Relaxed crystal structures

TaO2Br (Cmcm), relaxed in HSE06:
{"group": "Cmcm", "cell": {"a": 3.815, "b": 21.425, "c": 3.702}, "sites": [["Ta", "4c", 0, 0.0662, 0.25], ["O", "4c", 0, 0.5748, 0.25], ["O", "4c", 0, 0.9702, 0.25], ["Br", "4c", 0, 0.8382, 0.25]]}
